Relaxed structures from a DFT study of Ge on P's site at the coherent twin boundary on (111) in BP (F-43m); a rotation twin

They can include metastable forms, forms that only their symmetry keeps from distorting, and reference structures, such as a clean host or a free molecule. Many lattices were held, and may come from another functional. Learned potentials proposed many of the starting structures, and made any amorphous part.

A periodic cell with the fault and a point defect at one site (168 B, 1 Ge and 167 P atoms, charge -1), relaxed in r2SCAN:
336
Lattice="9.6139 -5.5506 0 0 11.1011 0 0 0 36.678" pbc="T T T"
P 4.806 -2.771 1.941
P 8.014 -2.777 1.941
P 0 0 1.941
P 3.204 0.006 1.923
P 6.408 0 1.942
P 1.607 2.772 1.923
P 4.801 2.772 1.923
P 8.007 2.774 1.941
P 0.003 5.548 1.941
P 6.405 5.548 1.941
P 3.204 5.55 1.941
P 1.602 8.33 1.941
B 3.204 1.85 2.505
B 6.409 -3.7 2.591
B 1.603 -0.92 2.594
B 4.804 -0.92 2.594
B 8.012 -0.926 2.592
B 0.004 1.85 2.594
B 6.404 1.85 2.594
B 1.605 4.622 2.594
B 4.803 4.622 2.594
B 8.009 4.625 2.592
B -0.001 7.401 2.592
B 3.204 7.403 2.592
P 6.408 -3.7 4.558
P 9.604 -3.713 4.564
P 4.822 -0.926 4.564
P 8.016 -0.928 4.557
P 6.417 1.837 4.564
Ge 3.204 1.851 4.552
P 9.613 1.851 4.558
P 1.609 4.64 4.564
P 4.799 4.64 4.564
P 8.005 4.623 4.557
P 3.204 7.407 4.557
P 1.586 10.175 4.564
B 6.416 -1.861 5.203
B 3.204 -1.843 5.206
B 1.535 0.887 5.234
B 4.873 0.887 5.234
B 8.024 0.925 5.204
B 0.005 3.697 5.206
B 6.403 3.698 5.206
B 9.606 3.69 5.203
B 3.204 3.778 5.234
B 1.595 6.488 5.203
B 4.813 6.488 5.204
B 7.997 6.476 5.203
P 3.204 -1.848 7.168
P 6.411 -1.85 7.17
P 1.587 0.917 7.167
P 4.821 0.917 7.167
P 8.012 0.924 7.17
P 0.001 3.7 7.168
P 3.204 3.718 7.167
P 6.407 3.7 7.168
P 9.611 3.701 7.169
P 1.603 6.479 7.17
P 4.805 6.478 7.17
P 8.01 6.474 7.17
B 4.808 -2.773 7.825
B 8.012 -2.776 7.825
B 3.204 0.003 7.818
B 6.413 -0.002 7.84
B 1.604 2.775 7.818
B 4.804 2.775 7.818
B 8.011 2.774 7.825
B 9.609 5.548 7.84
B 0.001 5.552 7.825
B 3.204 5.557 7.84
B 6.407 5.552 7.825
B 1.601 8.328 7.824
P 4.808 -2.773 9.811
P 8.012 -2.776 9.811
P 3.205 0.001 9.805
P 6.414 -0.002 9.817
P 1.603 2.776 9.805
P 4.806 2.776 9.805
P 8.011 2.775 9.811
P 9.609 5.549 9.817
P 0.001 5.551 9.811
P 3.204 5.557 9.817
P 6.408 5.551 9.811
P 1.601 8.328 9.811
B 8.009 -4.625 10.475
B 6.411 -1.851 10.475
B 3.204 -1.848 10.47
B 1.601 0.925 10.469
B 4.807 0.925 10.469
B 8.014 0.925 10.475
B 0.001 3.7 10.47
B 3.204 3.702 10.469
B 6.408 3.7 10.47
B 9.612 3.7 10.475
B 1.601 6.479 10.475
B 4.807 6.479 10.475
P 8.01 -4.624 12.431
P 6.41 -1.85 12.431
P 3.205 -1.849 12.428
P 1.603 0.926 12.428
P 4.807 0.926 12.428
P 8.013 0.926 12.431
P 0.001 3.701 12.428
P 3.205 3.701 12.427
P 6.409 3.701 12.428
P 1.601 6.478 12.432
P 4.808 6.478 12.431
P 0 9.251 12.432
B 6.409 -3.699 13.089
B 1.602 -0.924 13.084
B 4.807 -0.924 13.084
B 8.012 -0.924 13.085
B 0 1.851 13.084
B 3.205 1.851 13.084
B 6.409 1.851 13.084
B 1.603 4.627 13.084
B 4.807 4.627 13.084
B 8.011 4.626 13.085
B 0 7.402 13.089
B 3.205 7.403 13.085
P 6.41 -3.699 15.048
P 1.603 -0.924 15.045
P 4.807 -0.924 15.045
P 8.012 -0.924 15.046
P 0.001 1.851 15.045
P 3.205 1.851 15.045
P 6.41 1.851 15.045
P 1.603 4.627 15.045
P 4.807 4.627 15.045
P 8.012 4.626 15.046
P 0 7.402 15.048
P 3.205 7.402 15.046
B 4.807 -2.774 15.702
B 8.012 -2.774 15.702
B 0 0.001 15.701
B 3.205 0.001 15.701
B 6.41 0.001 15.701
B 1.603 2.776 15.701
B 4.807 2.776 15.701
B 8.012 2.776 15.702
B 0.001 5.551 15.701
B 3.205 5.552 15.701
B 6.409 5.552 15.701
B 1.603 8.327 15.701
P 4.807 -2.774 17.662
P 8.012 -2.774 17.662
P 0.001 0.001 17.662
P 3.205 0.001 17.662
P 6.41 0.001 17.662
P 1.603 2.776 17.662
P 4.807 2.776 17.662
P 8.012 2.776 17.662
P 0.001 5.552 17.662
P 3.205 5.552 17.662
P 6.41 5.552 17.662
P 1.603 8.327 17.662
B 8.012 -4.624 18.317
B 3.205 -1.849 18.317
B 6.41 -1.849 18.317
B 1.603 0.926 18.317
B 4.807 0.926 18.317
B 8.012 0.926 18.317
B 0.001 3.701 18.317
B 3.205 3.701 18.317
B 6.41 3.701 18.317
B 1.603 6.477 18.317
B 4.807 6.477 18.317
B 0 9.252 18.317
P 8.012 -4.625 20.278
P 3.205 -1.849 20.278
P 6.41 -1.849 20.278
P 1.603 0.926 20.278
P 4.808 0.926 20.278
P 8.012 0.926 20.278
P 0.001 3.701 20.278
P 3.205 3.701 20.278
P 6.41 3.701 20.278
P 1.603 6.477 20.278
P 4.807 6.477 20.278
P 0.001 9.252 20.278
B 6.41 -3.7 20.933
B 1.603 -0.924 20.933
B 4.807 -0.924 20.933
B 8.012 -0.924 20.933
B 0.001 1.851 20.933
B 3.205 1.851 20.933
B 6.41 1.851 20.933
B 1.603 4.626 20.933
B 4.807 4.626 20.933
B 8.012 4.626 20.933
B 0 7.402 20.933
B 3.205 7.402 20.933
P 6.41 -3.7 22.894
P 1.603 -0.925 22.894
P 4.807 -0.924 22.894
P 8.012 -0.924 22.894
P 0 1.851 22.894
P 3.205 1.851 22.894
P 6.41 1.851 22.894
P 1.603 4.626 22.894
P 4.807 4.626 22.894
P 8.012 4.626 22.894
P 0 7.401 22.894
P 3.205 7.401 22.894
B 4.807 -2.775 23.548
B 8.012 -2.775 23.548
B 0 0 23.548
B 3.205 0 23.548
B 6.409 0.001 23.548
B 1.603 2.776 23.548
B 4.807 2.776 23.548
B 8.012 2.776 23.548
B 0 5.551 23.548
B 3.205 5.551 23.548
B 6.41 5.551 23.548
B 1.603 8.326 23.548
P 4.807 -2.775 25.509
P 8.012 -2.775 25.509
P 0 0 25.509
P 3.205 0 25.508
P 6.409 0 25.509
P 1.602 2.776 25.509
P 4.807 2.776 25.509
P 8.012 2.776 25.509
P 0 5.551 25.509
P 3.205 5.551 25.509
P 6.409 5.551 25.509
P 1.602 8.326 25.509
B 8.011 -4.625 26.164
B 3.204 -1.85 26.164
B 6.409 -1.85 26.164
B 1.602 0.925 26.164
B 4.807 0.925 26.164
B 8.011 0.925 26.164
B 0 3.7 26.164
B 3.205 3.7 26.164
B 6.409 3.701 26.164
B 1.602 6.476 26.164
B 4.807 6.476 26.164
B 0 9.251 26.164
P 8.011 -4.626 28.149
P 3.204 -1.85 28.149
P 6.409 -1.85 28.149
P 1.602 0.925 28.149
P 4.806 0.925 28.149
P 8.011 0.925 28.149
P 0 3.7 28.149
P 3.204 3.7 28.149
P 6.409 3.7 28.149
P 1.602 6.475 28.149
P 4.806 6.475 28.149
P 0 9.251 28.149
B 4.807 -2.776 28.808
B 8.011 -2.775 28.808
B 0 0 28.807
B 3.204 0 28.808
B 6.409 0 28.807
B 1.602 2.775 28.808
B 4.807 2.775 28.808
B 8.011 2.775 28.808
B 0 5.551 28.808
B 3.204 5.55 28.807
B 6.409 5.551 28.808
B 1.602 8.326 28.808
P 8.01 -2.775 30.767
P 0 0 30.766
P 3.204 0 30.768
P 6.408 0 30.766
P 9.613 0 30.767
P 1.601 2.775 30.768
P 4.806 2.775 30.768
P 8.011 2.775 30.767
P 3.204 5.55 30.766
P 6.409 5.55 30.767
P 1.602 8.325 30.767
P 4.806 8.325 30.767
B 6.409 -3.701 31.421
B 9.613 -3.701 31.42
B 1.601 -0.926 31.42
B 4.806 -0.926 31.42
B 8.009 -0.925 31.419
B 3.204 1.85 31.421
B 6.409 1.85 31.42
B 1.601 4.625 31.42
B 4.806 4.625 31.42
B 8.012 4.626 31.419
B -0.001 7.4 31.421
B 3.204 7.399 31.419
P 6.408 -3.701 33.384
P 9.612 -3.7 33.383
P 4.806 -0.926 33.383
P 8.009 -0.924 33.381
P 3.204 1.85 33.385
P 9.613 1.85 33.384
P 6.409 1.85 33.383
P 1.601 4.625 33.383
P 4.807 4.625 33.383
P 8.013 4.626 33.381
P 3.204 7.398 33.381
P 1.602 10.175 33.383
B 8.011 -4.626 34.037
B 6.408 -1.85 34.037
B 9.609 -1.848 34.032
B 1.601 0.924 34.037
B 4.807 0.924 34.036
B 8.01 0.925 34.037
B 3.204 3.701 34.036
B 6.412 3.702 34.032
B 1.601 6.475 34.037
B 4.806 6.475 34.037
B 3.204 9.246 34.032
B 0 9.251 34.037
P 8.011 -4.626 36.001
P 6.408 -1.85 36.001
P 9.609 -1.848 35.992
P 1.601 0.925 35.999
P 4.806 0.925 35.999
P 8.01 0.925 36.001
P 3.204 3.7 35.999
P 6.412 3.703 35.992
P 1.601 6.475 36.001
P 4.806 6.475 36.001
P 3.204 9.247 35.992
P -0.001 9.251 36.001
B 3.204 -0.013 36.643
B 1.59 2.782 36.643
B 4.818 2.782 36.643
B 8.011 -2.775 36.653
B -0.001 0 36.654
B 6.408 0 36.654
B 9.612 0 36.653
B 8.011 2.776 36.653
B 3.204 5.55 36.654
B 6.409 5.55 36.653
B 1.602 8.325 36.653
B 4.805 8.326 36.653

A periodic cell with the fault and a point defect at one site (168 B, 1 Ge and 167 P atoms, charge -1), relaxed in r2SCAN:
336
Lattice="9.6139 -5.5506 0 0 11.1011 0 0 0 36.678" pbc="T T T"
P 4.812 -2.778 1.941
P 8.018 -2.761 1.948
Ge -0.001 0 1.938
P 3.213 -0.013 1.948
P 6.409 0 1.941
P 1.595 2.79 1.948
P 4.801 2.772 1.941
P 7.995 2.774 1.948
P 6.4 5.537 1.948
P 0 5.557 1.941
P 3.204 5.551 1.941
P 1.618 8.325 1.948
B 6.415 -3.704 2.59
B 1.669 -0.964 2.619
B 4.82 -0.925 2.587
B 8.005 -0.913 2.587
B 3.199 1.847 2.59
B 6.402 1.839 2.587
B 0 1.928 2.619
B 1.609 4.638 2.587
B 4.793 4.625 2.587
B 7.944 4.587 2.619
B 0 7.408 2.59
B 3.212 7.39 2.587
P 6.411 -3.701 4.553
P 1.617 -0.934 4.553
P 4.808 -0.927 4.555
P 8.013 -0.923 4.555
P 3.203 1.849 4.553
P 0 1.868 4.553
P 6.407 1.85 4.555
P 1.601 4.627 4.555
P 4.806 4.624 4.555
P 7.996 4.617 4.553
P 0 7.403 4.553
P 3.207 7.401 4.555
B 8.014 -4.627 5.202
B 3.209 -1.853 5.223
B 6.411 -1.85 5.208
B 1.6 0.924 5.202
B 4.807 0.924 5.208
B 8.011 0.926 5.208
B 0 3.706 5.223
B 3.204 3.7 5.208
B 6.405 3.698 5.223
B 1.603 6.477 5.208
B 4.808 6.475 5.208
B 0 9.253 5.202
P 8.012 -4.626 7.164
P 3.211 -1.854 7.176
P 6.411 -1.851 7.17
P 1.602 0.925 7.164
P 4.806 0.924 7.17
P 8.012 0.926 7.17
P 0 3.707 7.176
P 3.204 3.7 7.17
P 6.403 3.697 7.176
P 1.603 6.477 7.17
P 4.808 6.475 7.17
P 0 9.251 7.164
B 4.811 -2.777 7.832
B 8.013 -2.775 7.826
B 0 0 7.823
B 3.205 -0.001 7.826
B 6.41 0 7.826
B 1.602 2.775 7.826
B 4.804 2.773 7.832
B 8.011 2.776 7.826
B 6.41 5.55 7.826
B 0 5.554 7.832
B 3.205 5.55 7.826
B 1.603 8.327 7.826
P 4.809 -2.776 9.814
P 8.012 -2.775 9.811
P 0.001 0 9.809
P 3.205 0 9.811
P 6.41 0 9.811
P 1.603 2.775 9.811
P 4.806 2.774 9.814
P 8.012 2.775 9.811
P 0.001 5.553 9.814
P 3.205 5.551 9.811
P 6.41 5.551 9.811
P 1.603 8.326 9.811
B 8.012 -4.626 10.472
B 3.205 -1.85 10.472
B 6.411 -1.85 10.473
B 1.602 0.925 10.471
B 4.807 0.924 10.473
B 8.012 0.926 10.473
B 0 3.701 10.472
B 3.204 3.7 10.473
B 6.409 3.7 10.472
B 1.603 6.476 10.473
B 4.808 6.475 10.473
B 0 9.251 10.471
P 8.013 -4.625 12.43
P 3.205 -1.85 12.43
P 6.41 -1.85 12.431
P 1.603 0.925 12.429
P 4.808 0.925 12.431
P 8.012 0.926 12.431
P 0.001 3.701 12.43
P 3.205 3.701 12.431
P 6.41 3.7 12.43
P 1.603 6.476 12.431
P 4.808 6.475 12.431
P 0.001 9.251 12.429
B 6.41 -3.7 13.085
B 1.603 -0.925 13.085
B 4.808 -0.925 13.086
B 8.012 -0.925 13.086
B 0.001 1.85 13.085
B 3.205 1.85 13.085
B 6.41 1.85 13.086
B 1.603 4.626 13.086
B 4.807 4.625 13.086
B 8.012 4.626 13.085
B 0.001 7.401 13.085
B 3.205 7.401 13.086
P 6.41 -3.7 15.046
P 1.603 -0.925 15.046
P 4.807 -0.925 15.046
P 8.012 -0.925 15.046
P 0.001 1.85 15.046
P 3.205 1.85 15.046
P 6.41 1.851 15.046
P 1.603 4.626 15.046
P 4.808 4.626 15.046
P 8.012 4.626 15.046
P 0.001 7.401 15.046
P 3.205 7.401 15.046
B 4.808 -2.775 15.701
B 8.012 -2.775 15.701
B 0 0 15.701
B 3.205 0 15.701
B 6.41 0 15.701
B 1.603 2.776 15.701
B 4.807 2.775 15.701
B 8.012 2.776 15.701
B 0 5.551 15.701
B 3.205 5.551 15.701
B 6.41 5.551 15.701
B 1.603 8.326 15.701
P 4.807 -2.775 17.662
P 8.012 -2.775 17.662
P 0 0 17.662
P 3.205 0 17.662
P 6.41 0 17.662
P 1.603 2.776 17.662
P 4.807 2.776 17.662
P 8.012 2.776 17.662
P 0 5.551 17.662
P 3.205 5.551 17.662
P 6.41 5.551 17.662
P 1.603 8.326 17.662
B 8.012 -4.625 18.317
B 3.205 -1.85 18.317
B 6.409 -1.85 18.317
B 1.602 0.926 18.317
B 4.807 0.926 18.317
B 8.012 0.926 18.317
B 0 3.701 18.317
B 3.205 3.701 18.317
B 6.409 3.701 18.317
B 1.603 6.476 18.317
B 4.807 6.476 18.317
B 0 9.251 18.317
P 8.012 -4.625 20.278
P 3.205 -1.849 20.278
P 6.409 -1.849 20.278
P 1.602 0.926 20.278
P 4.807 0.926 20.278
P 8.012 0.926 20.278
P 0 3.701 20.278
P 3.205 3.701 20.278
P 6.409 3.701 20.278
P 1.602 6.476 20.278
P 4.807 6.476 20.278
P 0 9.252 20.278
B 6.409 -3.7 20.932
B 1.602 -0.924 20.932
B 4.807 -0.924 20.932
B 8.011 -0.924 20.932
B 0 1.851 20.932
B 3.204 1.851 20.932
B 6.409 1.851 20.932
B 1.602 4.626 20.932
B 4.807 4.626 20.932
B 8.011 4.626 20.932
B 0 7.401 20.932
B 3.204 7.401 20.932
P 6.409 -3.699 22.894
P 1.602 -0.924 22.894
P 4.807 -0.924 22.894
P 8.011 -0.924 22.894
P 0 1.851 22.894
P 3.204 1.851 22.894
P 6.409 1.851 22.894
P 1.602 4.626 22.894
P 4.807 4.626 22.894
P 8.011 4.626 22.894
P 0 7.402 22.894
P 3.204 7.402 22.894
B 4.806 -2.774 23.548
B 8.011 -2.775 23.548
B 0 0.001 23.548
B 3.204 0.001 23.548
B 6.409 0.001 23.547
B 1.602 2.776 23.548
B 4.806 2.776 23.548
B 8.011 2.776 23.548
B -0.001 5.551 23.548
B 3.204 5.551 23.547
B 6.409 5.552 23.548
B 1.602 8.327 23.548
P 4.806 -2.774 25.508
P 8.011 -2.774 25.508
P -0.001 0.001 25.508
P 3.204 0.001 25.508
P 6.409 0.001 25.508
P 1.602 2.776 25.508
P 4.806 2.776 25.508
P 8.011 2.776 25.508
P -0.001 5.551 25.508
P 3.204 5.552 25.508
P 6.409 5.552 25.508
P 1.602 8.327 25.508
B 8.011 -4.625 26.164
B 3.204 -1.849 26.163
B 6.408 -1.849 26.163
B 1.602 0.926 26.163
B 4.806 0.926 26.163
B 8.011 0.926 26.163
B -0.001 3.701 26.163
B 3.204 3.701 26.163
B 6.409 3.701 26.162
B 1.602 6.476 26.163
B 4.806 6.477 26.163
B -0.001 9.252 26.164
P 8.011 -4.625 28.149
P 3.203 -1.849 28.147
P 6.408 -1.849 28.149
P 1.602 0.926 28.149
P 4.806 0.926 28.149
P 8.011 0.925 28.148
P -0.001 3.7 28.147
P 3.204 3.701 28.149
P 6.409 3.702 28.147
P 1.601 6.476 28.149
P 4.806 6.477 28.149
P -0.001 9.252 28.149
B 4.805 -2.774 28.806
B 8.011 -2.774 28.807
B -0.001 0.001 28.808
B 3.204 0.001 28.807
B 6.409 0.001 28.808
B 1.602 2.776 28.807
B 4.808 2.777 28.806
B 8.011 2.776 28.807
B -0.001 5.55 28.806
B 3.204 5.551 28.807
B 6.408 5.551 28.807
B 1.602 8.326 28.807
P 4.804 -2.773 30.765
P 8.01 -2.774 30.767
P -0.001 0.001 30.769
P 3.204 0.001 30.767
P 6.408 0.001 30.768
P 1.602 2.776 30.767
P 4.808 2.777 30.765
P 8.011 2.775 30.767
P -0.001 5.549 30.765
P 3.204 5.551 30.768
P 6.408 5.552 30.767
P 1.601 8.326 30.767
B 6.404 -3.697 31.415
B 1.602 -0.925 31.42
B 4.806 -0.924 31.421
B 8.011 -0.925 31.421
B -0.001 1.852 31.42
B 3.208 1.853 31.415
B 6.409 1.851 31.421
B 1.602 4.626 31.421
B 4.806 4.626 31.421
B 8.01 4.626 31.42
B -0.001 7.397 31.415
B 3.203 7.402 31.421
P 6.405 -3.697 33.376
P 1.601 -0.924 33.383
P 4.806 -0.924 33.385
P 8.011 -0.925 33.385
P 9.613 1.847 33.375
P -0.001 1.851 33.383
P 3.207 1.853 33.375
P 6.409 1.851 33.385
P 1.601 4.626 33.385
P 4.806 4.626 33.385
P 8.011 4.626 33.383
P 3.203 7.402 33.385
B 7.999 -4.618 34.027
B 3.204 -1.849 34.038
B 6.408 -1.85 34.037
B 1.613 0.932 34.027
B 4.806 0.927 34.037
B 8.011 0.926 34.037
B -0.001 3.701 34.038
B 3.204 3.701 34.037
B 6.408 3.701 34.038
B 1.601 6.476 34.037
B 4.806 6.477 34.037
B -0.001 9.239 34.027
P 8.016 -4.628 35.985
P 6.412 -1.852 36.003
P 3.203 -1.849 36.003
P 1.596 0.922 35.985
P 4.803 0.924 36.003
P 8.011 0.93 36.003
P -0.001 3.7 36.003
P 3.201 3.698 36.003
P 6.409 3.701 36.003
P 1.601 6.48 36.002
P 4.81 6.474 36.003
P -0.001 9.258 35.985
B 0 0 36.568
B 4.808 -2.776 36.653
B 8.014 -2.779 36.656
B 3.199 0 36.656
B 6.409 0 36.653
B 1.599 2.772 36.656
B 4.805 2.775 36.654
B 8.013 2.78 36.656
B 0 5.553 36.654
B 3.204 5.551 36.653
B 6.414 5.55 36.656
B 1.6 8.331 36.656

A periodic cell with the fault and a point defect at one site (168 B, 1 Ge and 167 P atoms, charge -1), relaxed in r2SCAN:
336
Lattice="9.6139 -5.5506 0 0 11.1011 0 0 0 36.678" pbc="T T T"
P 4.808 -2.775 1.939
P 8.013 -2.775 1.939
P 0.001 0.001 1.939
P 3.206 0.001 1.939
P 6.411 0.001 1.939
P 1.604 2.776 1.939
P 4.808 2.776 1.939
P 8.013 2.776 1.939
P 0.001 5.551 1.939
P 3.206 5.551 1.939
P 6.411 5.551 1.939
P 1.604 8.327 1.939
B 6.411 -3.7 2.593
B 1.604 -0.924 2.593
B 4.809 -0.924 2.593
B 8.013 -0.924 2.593
B 0.002 1.851 2.593
B 3.206 1.851 2.593
B 6.411 1.851 2.593
B 1.604 4.626 2.593
B 4.808 4.626 2.593
B 8.013 4.626 2.593
B 0.001 7.402 2.593
B 3.206 7.402 2.593
P 6.41 -3.7 4.555
P 1.604 -0.924 4.555
P 4.808 -0.924 4.554
P 8.013 -0.924 4.555
P 0.001 1.851 4.555
P 3.206 1.851 4.555
P 6.41 1.851 4.554
P 1.603 4.626 4.554
P 4.808 4.626 4.554
P 8.013 4.626 4.555
P 0.001 7.402 4.555
P 3.206 7.402 4.554
B 8.013 -4.624 5.209
B 3.206 -1.849 5.208
B 6.411 -1.849 5.208
B 1.604 0.926 5.208
B 4.808 0.926 5.208
B 8.013 0.926 5.208
B 0.001 3.702 5.209
B 3.206 3.702 5.208
B 6.41 3.701 5.208
B 1.604 6.477 5.208
B 4.808 6.476 5.208
B 0.001 9.252 5.209
P 8.013 -4.625 7.17
P 3.206 -1.85 7.169
P 6.411 -1.85 7.169
P 1.603 0.926 7.169
P 4.808 0.925 7.169
P 8.012 0.926 7.169
P 0.001 3.701 7.169
P 3.205 3.701 7.169
P 6.41 3.701 7.169
P 1.604 6.476 7.169
P 4.808 6.476 7.169
P 0.001 9.251 7.17
B 4.809 -2.775 7.822
B 8.013 -2.774 7.824
B 0.001 0.001 7.825
B 3.206 0 7.823
B 6.41 0.001 7.824
B 1.604 2.776 7.824
B 4.807 2.775 7.823
B 8.012 2.776 7.824
B 0.001 5.553 7.823
B 3.206 5.551 7.824
B 6.41 5.551 7.824
B 1.604 8.326 7.823
P 4.81 -2.776 9.807
P 8.013 -2.774 9.809
P 0.001 0 9.811
P 3.206 0 9.809
P 6.41 0 9.81
P 1.603 2.776 9.809
P 4.806 2.774 9.807
P 8.012 2.775 9.809
P 0.001 5.553 9.807
P 3.205 5.551 9.81
P 6.409 5.55 9.809
P 1.604 8.326 9.809
B 8.011 -4.625 10.468
B 3.209 -1.852 10.463
B 6.41 -1.85 10.468
B 1.604 0.926 10.468
B 4.807 0.925 10.468
B 8.012 0.926 10.468
B 0.001 3.705 10.463
B 3.205 3.701 10.468
B 6.406 3.698 10.463
B 1.603 6.476 10.468
B 4.808 6.476 10.468
B 0.001 9.25 10.468
P 8.012 -4.626 12.428
P 3.209 -1.852 12.421
P 6.41 -1.85 12.43
P 1.603 0.925 12.428
P 4.807 0.925 12.43
P 8.012 0.925 12.43
P 0.001 3.705 12.421
P 3.205 3.7 12.43
P 6.406 3.698 12.421
P 1.603 6.476 12.43
P 4.808 6.475 12.43
P 0.001 9.251 12.428
B 6.409 -3.7 13.083
B 1.614 -0.932 13.072
B 4.807 -0.926 13.081
B 8.012 -0.925 13.082
B 0 1.863 13.072
B 3.205 1.85 13.083
B 6.409 1.85 13.082
B 1.602 4.626 13.082
B 4.807 4.625 13.081
B 8.001 4.619 13.072
B 0 7.4 13.083
B 3.205 7.401 13.082
P 6.41 -3.701 15.048
P 1.597 -0.922 15.029
P 4.804 -0.924 15.047
P 8.012 -0.929 15.047
P 0 1.843 15.029
P 3.204 1.85 15.048
P 6.413 1.852 15.047
P 1.602 4.621 15.047
P 4.811 4.627 15.047
P 8.017 4.628 15.029
P 0 7.401 15.048
P 3.202 7.403 15.047
B 0 -0.001 15.614
B 4.806 -2.775 15.698
B 8.013 -2.78 15.7
B 3.2 0 15.7
B 6.409 0 15.698
B 1.6 2.771 15.7
B 4.808 2.776 15.698
B 8.014 2.778 15.701
B 0 5.549 15.698
B 3.205 5.55 15.698
B 6.414 5.551 15.701
B 1.599 8.329 15.7
P 4.801 -2.773 17.663
P 7.995 -2.774 17.67
Ge -0.001 0 17.662
P 3.214 0.012 17.67
P 6.409 -0.001 17.664
P 1.618 2.776 17.67
P 4.812 2.778 17.663
P 8.018 2.76 17.67
P 0 5.544 17.663
P 3.204 5.549 17.664
P 6.399 5.563 17.67
P 1.595 8.311 17.67
B 7.943 -4.587 18.341
B 3.199 -1.848 18.312
B 6.402 -1.84 18.31
B 4.82 0.925 18.31
B 8.005 0.912 18.31
B 1.67 0.963 18.341
B 0 3.693 18.312
B 3.212 3.711 18.31
B 6.415 3.703 18.312
B 1.608 6.463 18.31
B 4.793 6.475 18.31
B 0 9.172 18.341
P 7.996 -4.617 20.276
P 6.406 -1.851 20.277
P 3.202 -1.85 20.275
P 1.617 0.933 20.276
P 4.808 0.926 20.277
P 8.012 0.922 20.277
P 0 3.698 20.275
P 3.207 3.7 20.277
P 6.411 3.701 20.275
P 1.601 6.473 20.277
P 4.805 6.477 20.277
P -0.001 9.232 20.276
B 6.404 -3.698 20.946
B 4.806 -0.925 20.931
B 8.011 -0.927 20.931
B -0.001 1.847 20.925
B 6.41 1.849 20.931
B 3.209 1.852 20.946
B 1.602 4.624 20.931
B 4.807 4.626 20.931
B 8.013 4.626 20.925
B -0.001 7.394 20.946
B 3.203 7.4 20.931
B 1.599 10.176 20.925
P 6.403 -3.697 22.9
P 1.601 -0.925 22.888
P 4.805 -0.925 22.893
P 8.011 -0.927 22.893
P -0.001 1.849 22.888
P 3.21 1.853 22.9
P 6.41 1.85 22.893
P 1.602 4.624 22.893
P 4.808 4.626 22.893
P 8.012 4.625 22.888
P -0.001 7.393 22.9
P 3.203 7.401 22.893
B 8.011 -2.777 23.549
B 0 0 23.545
B 3.204 0 23.548
B 6.409 -0.001 23.548
B 1.602 2.774 23.549
B 8.012 2.775 23.548
B 3.204 5.55 23.548
B 6.409 5.551 23.549
B 1.601 8.325 23.548
B 4.803 -2.774 23.554
B 4.81 2.776 23.554
B -0.001 5.546 23.554
P 4.804 -2.774 25.511
P 8.012 -2.776 25.509
P 0 0 25.506
P 3.204 0 25.509
P 6.409 0 25.508
P 1.602 2.775 25.509
P 4.809 2.776 25.511
P 8.011 2.776 25.509
P 0 5.548 25.511
P 3.204 5.55 25.508
P 6.409 5.55 25.509
P 1.602 8.326 25.508
B 8.012 -4.626 26.165
B 6.409 -1.851 26.166
B 3.203 -1.85 26.168
B 1.602 0.925 26.165
B 4.807 0.925 26.166
B 8.012 0.925 26.166
B 0 3.699 26.168
B 3.205 3.7 26.166
B 6.41 3.701 26.168
B 1.602 6.475 26.166
B 4.807 6.475 26.166
B 0 9.251 26.165
P 8.012 -4.626 28.15
P 1.603 0.925 28.15
P 0 9.251 28.15
P 3.204 -1.85 28.151
P 6.41 -1.85 28.15
P 4.807 0.925 28.15
P 8.012 0.925 28.15
P 0 3.699 28.151
P 3.205 3.7 28.15
P 6.41 3.701 28.151
P 1.603 6.476 28.15
P 4.807 6.475 28.15
B 4.807 -2.775 28.811
B 8.012 -2.776 28.811
B 0.001 0 28.811
B 3.205 0 28.811
B 6.41 0 28.811
B 1.603 2.775 28.811
B 4.808 2.775 28.811
B 8.013 2.775 28.811
B 0.001 5.55 28.811
B 3.205 5.55 28.811
B 6.41 5.551 28.811
B 1.603 8.326 28.811
P 4.808 -2.775 30.769
P 8.012 -2.776 30.769
P 0.001 0 30.769
P 3.206 0 30.769
P 6.41 0 30.769
P 1.603 2.775 30.769
P 4.808 2.775 30.769
P 8.013 2.775 30.769
P 0.001 5.551 30.769
P 3.205 5.551 30.769
P 6.41 5.551 30.769
P 1.603 8.326 30.769
B 6.41 -3.7 31.424
B 1.604 -0.925 31.424
B 4.808 -0.925 31.424
B 8.013 -0.925 31.424
B 0.001 1.85 31.424
B 3.206 1.85 31.424
B 6.41 1.85 31.424
B 1.603 4.625 31.424
B 4.808 4.626 31.424
B 8.013 4.625 31.424
B 0.001 7.401 31.424
B 3.206 7.401 31.424
P 6.411 -3.7 33.385
P 1.604 -0.925 33.385
P 4.808 -0.925 33.385
P 8.013 -0.925 33.385
P 0.001 1.85 33.385
P 3.206 1.85 33.385
P 6.411 1.85 33.385
P 1.604 4.626 33.385
P 4.808 4.626 33.385
P 8.013 4.625 33.385
P 0.001 7.401 33.385
P 3.206 7.401 33.385
B 8.013 -4.625 34.04
B 6.411 -1.85 34.04
B 3.206 -1.85 34.04
B 1.604 0.925 34.04
B 4.809 0.925 34.04
B 8.013 0.925 34.04
B 0.002 3.701 34.04
B 3.206 3.701 34.04
B 6.411 3.701 34.039
B 1.604 6.476 34.039
B 4.808 6.476 34.039
B 0.002 9.251 34.04
P 8.013 -4.625 36.001
P 3.206 -1.85 36.001
P 6.411 -1.85 36.001
P 1.604 0.925 36.001
P 4.809 0.925 36.001
P 8.013 0.925 36.001
P 0.001 3.701 36.001
P 3.206 3.701 36.001
P 6.411 3.701 36.001
P 1.604 6.476 36.001
P 4.808 6.476 36.001
P 0.001 9.251 36.001
B 4.809 -2.775 36.655
B 8.013 -2.775 36.655
B 0.002 0 36.655
B 3.206 0 36.655
B 6.411 0 36.655
B 1.604 2.776 36.655
B 4.808 2.776 36.655
B 8.013 2.776 36.655
B 0.002 5.551 36.655
B 3.206 5.551 36.655
B 6.411 5.551 36.655
B 1.604 8.326 36.655
